Relaxed point defects in HgMgO2 (R-3m)

Each is one defect in a periodic cell, named by the atoms that it adds and removes. Nearby atoms may have rearranged, and its site needn't be the most stable one. Unless it was free, the lattice is the bulk crystal's, which may come from another functional.

One interstitial Mg atom (Hg16Mg17O32, charge +2), loosely relaxed in r2SCAN:
65
Lattice="6.3985 -3.6942 -6.0139 0 7.3884 -6.0139 6.3985 3.6942 6.0139" pbc="T T T"
Mg 8 4.618 -10.153
O 6.369 3.671 -10.115
O 8 4.621 -8.163
O 6.349 1.819 -7.98
O 4.751 4.588 -7.978
Hg 7.999 4.619 -6.123
Hg 4.805 -0.928 -6.02
Hg 6.363 1.851 -5.984
Hg 4.785 4.584 -5.982
O 7.999 -0.885 -4.101
O 3.206 1.848 -4.067
O 7.998 4.617 -4.137
O 3.232 7.364 -4.102
O 4.775 -0.91 -4.026
O 6.398 1.847 -4.009
O 9.601 1.847 -4.008
O 1.601 4.583 -4.03
O 4.799 4.614 -4.007
O 11.199 4.614 -4.007
O 6.401 7.389 -4.008
O 9.598 7.389 -4.008
Mg 4.786 0.97 -3.045
Mg 7.999 0.972 -2.997
Mg 3.233 3.657 -3.046
Mg 6.403 3.697 -3.019
Mg 9.594 3.697 -3.02
Mg 4.839 6.441 -2.997
Mg 11.158 6.441 -2.997
Mg 7.999 6.46 -3.02
Mg 6.144 -1.696 -2.808
Mg 1.6 6.167 -2.816
O 3.214 -0.009 -2.081
O 1.6 2.788 -2.08
O 6.399 0.062 -1.964
O 9.598 0.062 -1.964
O 4.79 2.766 -1.991
O 7.998 2.805 -2.03
O 11.206 2.766 -1.992
O 3.25 5.513 -1.966
O 6.426 5.526 -2.028
O 9.57 5.527 -2.028
O 4.848 8.282 -1.963
O 7.998 8.323 -1.995
Hg 3.302 -0.067 -0.123
Hg 1.6 2.896 -0.124
Hg 6.419 0.032 0.032
Hg 9.578 0.031 0.032
Hg 4.794 2.765 -0.005
Hg 7.999 2.791 -0.044
Hg 3.236 5.545 0.03
Hg 6.415 5.53 -0.042
Hg 9.582 5.531 -0.042
Hg 4.814 8.278 0.032
Hg 7.999 8.313 -0.009
O 7.999 2.764 1.945
O 6.394 5.542 1.947
O 4.825 2.784 1.988
Mg 7.999 4.616 2.925
Mg 6.446 1.836 2.968
Mg 9.552 1.836 2.967
Mg 4.814 4.664 2.969
Mg 6.366 7.352 2.968
Mg 3.455 1.997 3.206
O 6.385 3.686 3.934
Hg 6.295 3.627 5.892

One interstitial Mg atom (Hg16Mg17O32, charge +1, atomic moments summing to 0.7 μB), relaxed in r2SCAN:
65
Lattice="6.3985 -3.6942 -6.0139 0 7.3884 -6.0139 6.3985 3.6942 6.0139" pbc="T T T"
Mg 7.999 4.616 -10.201
O 6.36 3.673 -10.049
O 7.999 4.62 -8.144
O 6.355 1.812 -7.975
O 4.746 4.596 -7.972
Hg 7.998 4.621 -6.106
Hg 4.824 -0.939 -6.028
Hg 6.375 1.832 -5.982
Hg 1.6 4.647 -6.033
Hg 4.774 4.608 -5.978
O 3.21 1.849 -4.076
O 7.998 4.615 -4.115
O 4.784 -0.914 -4.036
O 8 -0.883 -4.037
O 6.399 1.847 -4.005
O 9.6 1.847 -4.005
O 1.601 4.594 -4.041
O 4.8 4.615 -4.001
O 11.198 4.614 -4.001
O 3.24 7.369 -4.034
O 6.397 7.389 -4.006
O 9.602 7.388 -4.006
Mg 4.786 0.96 -3.045
Mg 7.999 0.953 -2.996
Mg 3.225 3.661 -3.047
Mg 6.403 3.696 -3.022
Mg 9.594 3.696 -3.023
Mg 4.826 6.449 -2.996
Mg 11.171 6.449 -2.995
Mg 7.999 6.462 -3.025
Mg 6.164 -1.711 -2.82
Mg 1.6 6.19 -2.825
O 3.228 -0.015 -2.112
O 1.6 2.804 -2.116
O 6.388 0.058 -1.962
O 9.609 0.058 -1.961
O 4.793 2.767 -2.003
O 7.998 2.798 -2.034
O 11.203 2.767 -2.003
O 3.243 5.506 -1.961
O 6.423 5.529 -2.033
O 9.573 5.529 -2.033
O 4.853 8.29 -1.958
O 7.998 8.32 -2.008
Hg 3.243 -0.029 -0.118
Hg 1.6 2.823 -0.121
Hg 6.398 0.028 0.031
Hg 9.6 0.028 0.031
Hg 4.775 2.755 -0.014
Hg 7.999 2.779 -0.048
Hg 3.223 5.526 0.032
Hg 6.41 5.535 -0.047
Hg 9.587 5.535 -0.047
Hg 4.825 8.302 0.036
O 7.999 2.761 1.938
O 6.39 5.543 1.939
O 4.816 2.78 1.978
Mg 7.999 4.616 2.937
Mg 6.439 1.842 2.967
Mg 9.559 1.841 2.967
Mg 4.814 4.654 2.969
Mg 6.373 7.355 2.966
Mg 3.435 1.982 3.195
O 6.371 3.68 3.903
Hg 6.355 3.665 5.896

One interstitial Hg atom (Hg17Mg16O32, charge +2), loosely relaxed in r2SCAN:
65
Lattice="6.3985 -3.6942 -6.0139 0 7.3884 -6.0139 6.3985 3.6942 6.0139" pbc="T T T"
O 6.436 3.708 -10.044
Mg 4.802 2.777 -9.005
O 6.384 1.84 -8.017
O 4.793 4.625 -8.017
O 7.958 4.586 -7.971
Mg 9.577 5.63 -7.931
Hg 3.19 7.054 -6.256
Hg 7.817 -0.793 -6.171
Hg 6.374 1.866 -6.031
Hg 4.819 4.559 -6.03
Hg 7.911 4.563 -5.942
O 3.189 6.94 -4.21
O 4.795 -0.942 -4.057
O 7.812 -0.78 -4.128
O 3.201 1.838 -4.068
O 9.598 1.849 -4.033
O 6.405 1.864 -4.048
O 1.569 4.569 -4.045
O 4.828 4.574 -4.047
O 7.994 4.631 -3.985
O 11.199 4.629 -3.992
O 6.349 7.409 -4.03
O 9.594 7.388 -3.963
Mg 4.813 0.92 -3.088
Mg 3.197 3.683 -3.08
Mg 6.339 -1.847 -3.018
Mg 7.975 1.006 -3.013
Mg 11.223 1.015 -3.011
Mg 6.409 3.696 -3.039
Mg 9.596 3.711 -2.996
Mg 1.551 6.375 -3.012
Mg 4.837 6.377 -3.012
Mg 7.988 6.473 -2.989
O 3.2 0.001 -2.159
O 1.593 2.768 -2.098
O 4.803 2.768 -2.113
O 6.416 -0.002 -2.005
O 7.991 2.803 -2.009
O 11.199 2.808 -2.01
O 3.195 5.536 -2.005
O 6.403 5.539 -2.001
O 9.594 5.554 -2.015
O 4.813 8.296 -1.968
O 7.997 8.32 -2.001
O 9.6 0.147 -1.922
Hg 4.999 2.923 -0.179
Hg 0.013 0.01 -0.01
Hg 6.38 0.012 -0.012
Hg 8.018 2.797 -0.025
Hg 11.18 2.797 -0.026
Hg 3.198 5.538 -0.011
Hg 9.597 5.542 -0.034
Hg 6.425 5.573 -0.014
Hg 7.969 8.25 -0.013
Hg 9.598 0.155 0.102
Hg 4.873 8.264 0.063
Hg 3.244 1.675 1.673
O 5.018 2.947 1.866
O 8.008 2.754 1.957
O 6.4 5.565 1.968
Mg 7.986 4.618 2.928
Mg 9.598 1.84 2.96
Mg 6.459 1.854 2.998
Mg 6.387 7.39 2.979
O 6.383 3.696 4.01

One interstitial Hg atom (Hg17Mg16O32, charge +1, atomic moments summing to 0.8 μB), loosely relaxed in r2SCAN:
65
Lattice="6.3985 -3.6942 -6.0139 0 7.3884 -6.0139 6.3985 3.6942 6.0139" pbc="T T T"
O 6.416 3.699 -10.025
Mg 4.798 2.773 -9.006
Mg 9.551 5.64 -8.262
O 6.376 1.848 -8.014
O 4.793 4.614 -8.012
O 7.957 4.587 -7.973
Hg 3.181 6.92 -6.249
Hg 7.73 -0.742 -6.121
Hg 6.375 1.881 -6.027
Hg 4.848 4.539 -6.022
Hg 7.957 4.591 -5.958
O 3.187 6.894 -4.166
O 4.789 -0.942 -4.055
O 7.781 -0.778 -4.049
O 3.2 1.845 -4.04
O 6.4 1.874 -4.044
O 9.599 1.852 -4.019
O 1.557 4.556 -4.033
O 4.841 4.563 -4.04
O 8.005 4.635 -3.992
O 11.188 4.631 -4.007
O 6.369 7.401 -4.009
O 9.593 7.378 -3.971
Mg 4.807 0.925 -3.051
Mg 6.34 -1.845 -3.01
Mg 7.968 0.999 -3.008
Mg 11.233 1.007 -3.01
Mg 3.197 3.684 -3.039
Mg 6.415 3.7 -3.037
Mg 9.597 3.71 -3
Mg 12.78 3.7 -3.027
Mg 1.559 6.382 -3.012
Mg 4.823 6.388 -3.015
Mg 7.988 6.473 -2.988
O 3.199 -0.026 -2.152
O 1.565 2.79 -2.065
O 4.832 2.789 -2.096
O 6.391 0.009 -1.977
O 8.003 2.803 -2.008
O 11.188 2.807 -2.008
O 3.195 5.521 -1.982
O 6.405 5.55 -1.995
O 9.593 5.551 -1.995
O 4.787 8.313 -1.984
O 7.99 8.312 -1.993
O 9.601 0.137 -1.927
Hg 5.107 2.995 -0.154
Hg 0.03 0.021 0.012
Hg 6.359 0.024 0.013
Hg 8.048 2.783 -0.021
Hg 11.162 2.785 -0.023
Hg 3.197 5.518 0.007
Hg 9.598 5.54 -0.009
Hg 6.425 5.598 -0.006
Hg 7.938 8.23 -0.002
Hg 4.817 8.299 0.036
Hg 9.598 0.089 0.083
Hg 3.269 1.681 1.303
O 5.082 2.969 1.919
O 8.021 2.753 1.96
O 6.412 5.583 1.977
Mg 9.598 1.837 2.955
Mg 6.452 1.86 3
Mg 7.993 4.624 2.967
O 6.407 3.708 4.036

O in place of one Mg atom (Hg16Mg15O33, charge +2, atomic moments summing to 1.8 μB), loosely relaxed in r2SCAN:
64
Lattice="6.3985 -3.6942 -6.0139 0 7.3884 -6.0139 6.3985 3.6942 6.0139" pbc="T T T"
O 6.433 3.705 -10.036
Mg 4.825 2.776 -9.05
O 6.45 1.822 -8.036
O 7.987 4.603 -8.042
O 4.818 4.663 -8.045
Hg 6.365 1.928 -6.074
Hg 4.822 4.577 -6.077
Hg 8.092 4.664 -6.083
Hg 4.808 -0.906 -6.027
Hg 7.954 -0.923 -6.006
Hg 3.184 7.337 -6.004
Hg 0.011 7.381 -6.014
O 8.309 4.797 -4.107
O 6.394 7.338 -4.062
O 4.81 -0.865 -4.037
O 8.007 -0.876 -4.02
O 3.131 1.807 -4.009
O 9.565 1.848 -4.049
O 6.11 2.195 -4.026
O 4.9 4.291 -4.029
O 1.645 4.59 -4.034
O 11.241 4.628 -4.016
O 3.257 7.34 -4.016
O 9.638 7.418 -4.012
O 6.155 3.596 -3.671
Mg 6.413 -1.816 -3.043
Mg 9.654 3.697 -2.993
Mg 1.64 6.443 -3.04
Mg 8.036 6.504 -2.982
Mg 3.22 9.215 -3.001
Mg 6.397 9.209 -2.988
Mg 4.664 0.874 -2.925
Mg 8.097 0.881 -2.922
Mg 3.091 3.603 -2.934
Mg 4.834 6.502 -2.934
O 3.121 -0.065 -1.976
O 9.63 -0.047 -1.97
O 6.393 0.069 -2.047
O 1.508 2.717 -1.975
O 8.222 2.66 -1.952
O 11.212 2.74 -1.997
O 3.248 5.486 -2.032
O 9.652 5.556 -1.974
O 6.446 5.74 -1.968
O 4.796 8.307 -1.975
O 8.006 8.326 -1.998
O 4.463 2.573 -1.854
Hg 6.394 0.02 -0.041
Hg 9.644 0.014 0.016
Hg 8.002 2.756 0.011
Hg 3.214 5.506 -0.031
Hg 6.405 5.525 -0.005
Hg 9.57 5.516 0.017
Hg 4.845 8.306 0.009
Hg 8.016 8.29 -0.012
Hg 4.736 2.723 0.081
O 4.823 2.766 2.041
O 7.956 2.756 1.984
O 6.373 5.508 1.98
Mg 9.575 1.852 2.994
Mg 4.803 4.6 3.015
Mg 7.939 4.575 3.013
Mg 6.397 7.355 2.977
O 6.38 3.66 4.031

O in place of one Mg atom (Hg16Mg15O33, charge -2), loosely relaxed in r2SCAN:
64
Lattice="6.3985 -3.6942 -6.0139 0 7.3884 -6.0139 6.3985 3.6942 6.0139" pbc="T T T"
O 6.385 3.743 -10.046
Mg 8.001 2.792 -9.029
Mg 9.607 5.531 -8.994
Mg 3.197 5.557 -8.99
O 6.389 1.859 -8.195
O 4.829 4.624 -8.013
O 7.947 4.609 -8
Hg 6.031 1.898 -6.287
Hg 6.403 -3.668 -6.005
Hg 4.804 -0.914 -5.987
Hg 7.976 -0.848 -5.973
Hg 9.582 1.855 -5.96
Hg 7.983 4.613 -5.999
Hg 11.176 4.606 -6.022
Hg 4.752 4.692 -6.012
Hg 9.615 7.376 -5.971
O 5.879 1.988 -4.293
O 7.387 1.961 -4.346
O 4.506 4.808 -4.081
O 8.263 4.812 -4.077
O 4.782 -0.901 -3.99
O 8.028 -0.938 -3.98
O 9.792 1.836 -3.978
O 3.121 1.851 -3.988
O 1.554 4.62 -4.026
O 11.211 4.611 -4.035
O 3.167 7.445 -3.988
O 6.392 7.418 -4.047
O 9.606 7.46 -3.99
Mg 11.167 6.481 -3.055
Mg 6.4 -1.825 -2.995
Mg 1.59 0.934 -2.963
Mg 3.198 3.72 -2.98
Mg 9.564 3.683 -3.002
Mg 4.791 6.458 -2.981
Mg 7.973 6.46 -2.989
Mg 6.402 9.23 -2.991
Mg 4.726 0.94 -2.936
Mg 8.158 0.886 -2.9
O 6.415 0.058 -2.03
O 1.541 2.803 -1.952
O 11.26 2.78 -1.961
O 9.599 5.564 -1.967
O 4.784 8.333 -1.996
O 8.015 8.34 -1.987
O 9.682 -0.077 -1.944
O 3.176 -0.031 -1.948
O 4.543 2.654 -1.89
O 3.135 5.573 -1.945
O 6.38 5.813 -1.911
O 8.282 2.608 -1.847
Hg 3.184 0.028 0.043
Hg 6.405 0.046 -0.026
Hg 4.771 2.774 0.049
Hg 6.377 5.56 0.029
Hg 9.484 5.556 0.03
Hg 7.986 8.322 0.002
Hg 8.043 2.76 0.083
O 4.836 2.777 2.04
O 6.431 5.512 2.029
O 7.98 2.795 2.07
Mg 4.869 4.605 3.041
Mg 6.392 7.37 2.972
O 6.421 3.684 4.046

O in place of one Mg atom (Hg16Mg15O33, charge +1, atomic moments summing to 2.7 μB), loosely relaxed in r2SCAN:
64
Lattice="6.3985 -3.6942 -6.0139 0 7.3884 -6.0139 6.3985 3.6942 6.0139" pbc="T T T"
O 6.4 3.697 -10.044
O 6.4 1.848 -8.03
O 4.818 4.624 -8.036
O 7.979 4.626 -8.039
Hg 6.398 1.935 -6.067
Hg 4.766 4.645 -6.059
Hg 8.033 4.644 -6.063
Hg 4.813 -0.909 -6.028
Hg 7.983 -0.91 -6.028
Hg 3.172 7.377 -6.003
Hg 9.625 7.378 -6.002
O 4.607 4.695 -4.085
O 8.191 4.693 -4.09
O 4.81 -0.89 -4.034
O 7.989 -0.889 -4.035
O 3.206 1.827 -4.027
O 9.593 1.828 -4.026
O 6.397 1.932 -3.98
O 1.574 4.615 -4.027
O 11.23 4.615 -4.028
O 3.197 7.401 -4.019
O 6.4 7.38 -4.046
O 9.603 7.399 -4.019
O 6.4 3.209 -3.422
Mg 6.399 -1.841 -3.032
Mg 3.162 3.688 -3.01
Mg 9.638 3.692 -3.015
Mg 1.61 6.471 -3.036
Mg 4.798 6.465 -3.004
Mg 7.999 6.462 -3.007
Mg 11.189 6.47 -3.035
Mg 3.213 9.222 -3.011
Mg 6.399 9.219 -2.998
Mg 9.585 9.22 -3.011
Mg 4.696 0.85 -2.929
Mg 8.1 0.852 -2.931
O 3.148 -0.053 -1.978
O 6.398 0.034 -2.022
O 9.645 -0.049 -1.978
O 1.571 2.754 -2
O 11.223 2.756 -2
O 3.184 5.538 -1.993
O 9.614 5.539 -1.994
O 6.398 5.749 -1.952
O 4.793 8.312 -1.995
O 8.002 8.31 -1.995
O 4.559 2.626 -1.929
O 8.233 2.634 -1.935
Hg 6.399 0.013 -0.019
Hg 4.779 2.756 0.032
Hg 8.016 2.758 0.03
Hg 3.202 5.529 -0.004
Hg 6.398 5.545 0.008
Hg 9.595 5.529 -0.005
Hg 4.814 8.305 -0.006
Hg 7.984 8.303 -0.006
Hg 6.398 11.077 -0.006
O 4.82 2.772 2.004
O 7.981 2.77 2.001
O 6.401 5.505 1.988
Mg 4.817 4.601 3.013
Mg 7.98 4.6 3.012
Mg 6.399 7.362 2.984
O 6.398 3.68 4.023

O in place of one Mg atom (Hg16Mg15O33, charge -1, atomic moments summing to 0.9 μB), loosely relaxed in r2SCAN:
64
Lattice="6.3985 -3.6942 -6.0139 0 7.3884 -6.0139 6.3985 3.6942 6.0139" pbc="T T T"
O 6.398 3.757 -10.05
O 6.41 1.869 -8.189
O 4.829 4.635 -8.026
O 7.954 4.645 -8.009
Hg 6.058 1.921 -6.286
Hg 6.402 -3.667 -6.014
Hg 4.805 -0.911 -6.005
Hg 7.981 -0.848 -5.999
Hg 9.592 1.854 -5.975
Hg 8.007 4.627 -6.014
Hg 4.742 4.699 -6.031
Hg 9.627 7.371 -5.973
O 5.875 1.962 -4.25
O 7.217 2.187 -4.087
O 8.22 4.696 -4.063
O 4.546 4.766 -4.087
O 6.403 7.396 -4.054
O 4.774 -0.888 -4.007
O 8.007 -0.853 -4.002
O 3.125 1.827 -3.999
O 9.709 1.827 -3.986
O 1.567 4.633 -4.028
O 11.22 4.624 -4.039
O 9.594 7.423 -3.994
O 3.18 7.455 -3.991
Mg 11.181 6.499 -3.07
Mg 6.396 -1.802 -3.007
Mg 3.196 3.711 -2.991
Mg 9.634 3.689 -2.978
Mg 4.803 6.448 -2.994
Mg 7.97 6.432 -2.987
Mg 1.622 6.506 -3.035
Mg 3.22 9.241 -2.994
Mg 6.394 9.22 -2.99
Mg 9.575 9.23 -2.977
Mg 4.66 0.898 -2.885
Mg 8.18 0.893 -2.828
O 6.407 0.085 -2.035
O 1.55 2.791 -1.974
O 11.288 2.787 -1.978
O 3.142 5.572 -1.954
O 9.634 5.562 -1.969
O 4.785 8.322 -2
O 8.005 8.311 -1.987
O 3.143 -0.054 -1.942
O 9.692 -0.076 -1.942
O 4.54 2.637 -1.906
O 6.384 5.776 -1.93
O 8.372 2.61 -1.812
Hg 3.169 0.026 0.043
Hg 6.403 0.047 -0.029
Hg 4.773 2.769 0.034
Hg 6.381 5.547 0.011
Hg 9.501 5.543 0.023
Hg 4.796 8.302 -0.014
Hg 7.983 8.314 -0.002
Hg 8.048 2.76 0.104
O 4.831 2.778 2.024
O 6.413 5.512 2.006
O 7.967 2.78 2.08
Mg 4.858 4.606 3.022
Mg 7.966 4.615 3.041
Mg 6.412 7.364 2.95
O 6.401 3.682 4.04

O in place of one Hg atom (Hg15Mg16O33, charge +1, atomic moments summing to 0.9 μB), loosely relaxed in r2SCAN:
64
Lattice="6.3985 -3.6942 -6.0139 0 7.3884 -6.0139 6.3985 3.6942 6.0139" pbc="T T T"
Mg 6.399 0.01 -9.01
Mg 3.2 5.541 -8.999
Mg 9.6 5.541 -8.999
O 6.398 1.93 -8.052
O 4.869 4.585 -8.05
O 7.933 4.589 -8.047
Hg 4.81 -0.916 -5.979
Hg 7.99 -0.915 -5.98
Hg 3.179 1.841 -5.964
Hg 9.621 1.842 -5.965
Hg 6.399 1.88 -6.035
Hg 1.602 4.648 -5.983
Hg 4.826 4.599 -6.033
Hg 7.977 4.602 -6.029
Hg 11.194 4.646 -5.984
Hg 3.157 7.383 -5.983
Hg 6.402 7.415 -5.96
Hg 9.642 7.382 -5.983
O 4.823 -0.938 -3.98
O 7.979 -0.937 -3.98
O 6.4 1.843 -4.034
O 3.22 1.859 -3.981
O 9.579 1.86 -3.982
O 1.601 4.646 -3.984
O 4.794 4.618 -4.033
O 8.004 4.618 -4.031
O 11.197 4.644 -3.984
O 3.168 7.381 -3.988
O 6.4 7.36 -3.978
O 9.631 7.38 -3.988
Mg 1.66 0.971 -3.021
Mg 4.798 0.951 -2.973
Mg 8.001 0.952 -2.974
Mg 11.139 0.971 -3.023
Mg 3.214 3.689 -2.977
Mg 6.399 3.696 -2.989
Mg 9.584 3.688 -2.976
Mg 4.812 6.45 -2.979
Mg 7.985 6.449 -2.978
Mg 6.399 9.138 -2.982
Mg 6.4 -1.662 -2.865
Mg 1.747 6.382 -2.879
Mg 11.05 6.38 -2.881
O 3.185 0.001 -1.964
O 9.613 0.002 -1.964
O 1.589 2.776 -1.961
O 4.802 2.779 -1.951
O 11.208 2.775 -1.961
O 6.398 5.536 -1.965
O 4.785 8.303 -1.968
O 8.013 8.304 -1.967
O 6.401 0.088 -1.934
O 7.995 2.779 -1.949
O 3.261 5.509 -1.937
O 9.537 5.507 -1.938
Hg 4.82 2.786 0.046
Hg 7.979 2.785 0.048
Hg 6.399 5.542 0.029
O 6.387 10.563 0.386
O 6.401 5.525 2.03
O 4.839 2.785 2.054
O 7.962 2.786 2.056
O 6.396 3.691 4.181
O 6.398 4.128 5.497

Mg in place of one O atom (Hg16Mg17O31, charge +2), loosely relaxed in r2SCAN:
64
Lattice="6.3985 -3.6942 -6.0139 0 7.3884 -6.0139 6.3985 3.6942 6.0139" pbc="T T T"
Mg 6.398 2.073 -10.168
O 6.398 2.043 -8.204
O 4.847 4.626 -8.045
O 7.95 4.626 -8.045
Hg 6.398 1.904 -6.147
Hg 1.696 4.576 -6.084
Hg 11.1 4.576 -6.085
Hg 4.809 -0.937 -5.987
Hg 7.988 -0.937 -5.987
Hg 4.825 4.645 -6.03
Hg 7.972 4.645 -6.03
Hg 3.18 7.374 -6.005
Hg 9.617 7.373 -6.005
O 6.398 1.831 -4.16
O 4.819 -0.937 -4.001
O 7.979 -0.937 -4.001
O 3.181 1.843 -3.963
O 9.616 1.843 -3.963
O 4.785 4.621 -4.048
O 8.013 4.62 -4.048
O 1.583 4.685 -4.038
O 11.214 4.683 -4.039
O 3.214 7.378 -4.005
O 6.399 7.414 -4.034
O 9.585 7.379 -4.005
Mg 4.791 0.929 -3.008
Mg 8.005 0.929 -3.009
Mg 3.247 3.656 -2.977
Mg 6.398 3.681 -3.036
Mg 9.55 3.656 -2.977
Mg 4.872 6.454 -3.041
Mg 7.926 6.453 -3.041
Mg 6.399 -1.676 -2.914
Mg 1.989 6.508 -2.714
Mg 10.808 6.508 -2.713
O 3.198 -0.016 -1.98
O 9.597 -0.016 -1.98
O 6.398 0.086 -1.988
O 4.837 2.75 -2.039
O 1.615 2.798 -1.967
O 7.958 2.75 -2.038
O 11.181 2.797 -1.967
O 6.398 5.525 -2.037
O 4.763 8.287 -2.04
O 8.034 8.286 -2.04
O 3.355 5.445 -1.906
O 9.443 5.445 -1.906
Hg 4.806 2.748 -0.052
Hg 7.991 2.748 -0.052
Hg 6.399 5.554 -0.053
Hg 6.399 0.055 -0.001
Hg 3.259 5.479 0.085
Hg 9.537 5.479 0.085
O 4.766 2.761 1.935
O 8.032 2.761 1.935
O 6.399 5.558 1.934
Mg 3.208 1.88 2.964
Mg 6.399 1.898 2.96
Mg 9.589 1.881 2.964
Mg 4.808 4.581 2.995
Mg 7.989 4.581 2.996
Mg 6.398 7.178 3.101
O 6.398 3.734 3.888
Hg 6.398 3.712 5.971

Mg in place of one O atom (Hg16Mg17O31, charge +4), loosely relaxed in r2SCAN:
64
Lattice="6.3985 -3.6942 -6.0139 0 7.3884 -6.0139 6.3985 3.6942 6.0139" pbc="T T T"
O 6.37 1.88 -8.081
O 4.858 4.595 -8.094
O 7.954 4.574 -8.101
Mg 6.401 3.676 -7.597
Hg 6.385 1.638 -5.982
Hg 4.628 4.727 -5.993
Hg 8.172 4.709 -5.997
O 8.008 -0.959 -4.09
O 4.792 -0.949 -4.09
O 1.563 4.643 -4.083
O 11.215 4.607 -4.086
O 3.215 7.42 -4.096
O 9.619 7.405 -4.084
O 6.4 1.795 -4.027
O 9.583 1.847 -4.042
O 3.214 1.862 -4.041
O 4.756 4.647 -4.036
O 8.039 4.642 -4.037
O 6.411 7.377 -4.037
Mg 6.397 -1.442 -3.067
Mg 10.838 6.247 -3.068
Mg 1.985 6.283 -3.083
Mg 4.768 0.986 -3.002
Mg 8.03 0.982 -3
Mg 3.234 3.644 -3.001
Mg 9.562 3.632 -3.005
Mg 6.398 3.695 -3.007
Mg 4.879 6.475 -3.007
Mg 7.936 6.471 -3.004
O 3.214 -0.009 -2.055
O 1.595 2.795 -2.051
O 11.199 2.782 -2.051
O 9.583 -0.014 -2.049
O 6.4 0.135 -1.977
O 4.809 2.783 -2.02
O 7.984 2.779 -2.023
O 3.325 5.48 -1.98
O 6.401 5.531 -2.021
O 9.471 5.469 -1.978
O 4.787 8.318 -2.048
O 8.025 8.315 -2.046
Hg 3.207 0.045 -0.078
Hg 9.604 0.036 -0.069
Hg 1.626 2.749 -0.073
Hg 11.17 2.745 -0.074
Hg 4.835 8.293 -0.07
Hg 7.968 8.304 -0.068
Hg 6.405 0.042 0.008
Hg 4.831 2.794 -0.037
Hg 7.974 2.792 -0.039
Hg 3.227 5.521 0.002
Hg 6.401 5.504 -0.039
Hg 9.565 5.527 0.002
O 4.823 2.781 1.954
O 7.991 2.778 1.952
O 6.402 5.529 1.954
Mg 6.407 1.825 2.931
Mg 3.247 1.872 2.92
Mg 9.565 1.868 2.924
Mg 4.776 4.633 2.931
Mg 8.027 4.635 2.931
Mg 6.396 7.352 2.932
O 6.403 3.71 3.915
Hg 6.399 3.666 5.947

Mg in place of one O atom (Hg16Mg17O31, charge +3, atomic moments summing to 0.8 μB), loosely relaxed in r2SCAN:
64
Lattice="6.3985 -3.6942 -6.0139 0 7.3884 -6.0139 6.3985 3.6942 6.0139" pbc="T T T"
Mg 6.398 2.053 -10.207
O 6.398 2.074 -8.241
O 4.849 4.641 -8.034
O 7.947 4.64 -8.034
Hg 6.398 1.929 -6.166
Hg 6.398 -3.496 -6.065
Hg 4.787 -0.889 -5.987
Hg 8.01 -0.888 -5.987
Hg 4.828 4.648 -6.018
Hg 7.969 4.648 -6.019
Hg 3.187 7.369 -6.009
Hg 9.611 7.368 -6.008
O 6.398 1.833 -4.178
O 1.571 4.677 -4.068
O 11.227 4.675 -4.068
O 4.826 -0.945 -4.005
O 7.973 -0.944 -4.005
O 3.194 1.851 -3.97
O 9.603 1.851 -3.97
O 4.784 4.616 -4.04
O 8.013 4.616 -4.04
O 3.17 7.374 -4.012
O 6.399 7.374 -4.04
O 9.629 7.374 -4.011
Mg 1.642 0.892 -3.032
Mg 4.799 0.944 -3.01
Mg 7.997 0.944 -3.011
Mg 11.154 0.893 -3.032
Mg 3.255 3.656 -2.975
Mg 6.398 3.681 -3.029
Mg 9.542 3.656 -2.975
Mg 4.866 6.434 -3.035
Mg 7.932 6.433 -3.035
Mg 6.399 -1.644 -2.87
Mg 1.979 6.513 -2.683
Mg 10.819 6.513 -2.682
O 4.758 8.276 -2.057
O 8.038 8.276 -2.057
O 3.201 -0.017 -1.981
O 9.594 -0.016 -1.981
O 6.398 0.117 -1.986
O 1.612 2.79 -1.97
O 4.836 2.751 -2.025
O 7.96 2.751 -2.026
O 11.183 2.79 -1.97
O 6.398 5.526 -2.007
O 3.347 5.439 -1.907
O 9.45 5.439 -1.907
Hg 4.703 8.249 -0.093
Hg 8.093 8.249 -0.093
Hg 6.399 0.051 -0.004
Hg 4.814 2.747 -0.04
Hg 7.983 2.747 -0.04
Hg 6.398 5.514 -0.024
Hg 3.254 5.483 0.082
Hg 9.542 5.483 0.082
O 4.782 2.756 1.954
O 8.017 2.756 1.953
O 6.399 5.499 1.976
Mg 6.399 1.821 2.935
Mg 3.2 1.876 2.968
Mg 9.597 1.876 2.968
Mg 6.398 7.165 3.089
O 6.398 3.689 3.887

Hg in place of one O atom (Hg17Mg16O31, charge +2), loosely relaxed in r2SCAN:
64
Lattice="6.3985 -3.6942 -6.0139 0 7.3884 -6.0139 6.3985 3.6942 6.0139" pbc="T T T"
Hg 6.398 2.81 -10.258
O 6.396 1.937 -8.085
O 4.84 4.57 -8.049
O 7.956 4.57 -8.049
Hg 6.398 1.888 -6.05
Hg 4.793 -0.902 -5.987
Hg 8.004 -0.902 -5.987
Hg 1.646 4.585 -6.017
Hg 4.819 4.604 -6.037
Hg 7.979 4.605 -6.037
Hg 11.15 4.584 -6.018
Hg 3.188 7.348 -5.984
Hg 9.609 7.347 -5.984
O 6.399 1.801 -4.07
O 4.79 4.601 -4.054
O 8.007 4.6 -4.054
O 4.813 -0.95 -3.994
O 7.985 -0.949 -3.994
O 3.213 1.841 -3.966
O 9.586 1.841 -3.965
O 1.603 4.674 -3.985
O 11.195 4.674 -3.985
O 3.228 7.345 -3.982
O 9.572 7.345 -3.981
O 6.399 7.387 -4.02
Mg 4.796 0.907 -2.989
Mg 8.001 0.908 -2.989
Mg 3.257 3.642 -2.973
Mg 9.54 3.642 -2.973
Mg 6.398 3.658 -3.033
Mg 4.875 6.438 -3.023
Mg 7.922 6.437 -3.022
Mg 6.399 -1.696 -2.903
Mg 2.002 6.408 -2.688
Mg 10.795 6.407 -2.685
O 6.398 5.493 -2.052
O 3.18 -0.027 -1.966
O 6.398 0.044 -1.966
O 9.616 -0.026 -1.965
O 4.834 2.73 -2.032
O 7.961 2.73 -2.032
O 1.594 2.789 -1.972
O 11.201 2.789 -1.973
O 4.788 8.288 -1.991
O 8.007 8.287 -1.991
O 3.405 5.417 -1.889
O 9.392 5.416 -1.889
Hg 4.796 2.725 -0.052
Hg 8 2.725 -0.052
Hg 6.398 5.56 -0.075
Hg 6.399 0.014 0.017
Hg 3.272 5.481 0.088
Hg 9.526 5.48 0.088
O 4.745 2.731 1.929
O 8.053 2.731 1.929
O 6.4 5.622 1.905
Mg 6.398 1.832 2.934
Mg 4.774 4.611 2.909
Mg 8.023 4.611 2.91
Mg 3.211 1.846 2.989
Mg 9.587 1.846 2.989
Mg 6.398 7.326 3.028
O 6.399 3.727 3.651
Hg 6.399 4.023 5.598
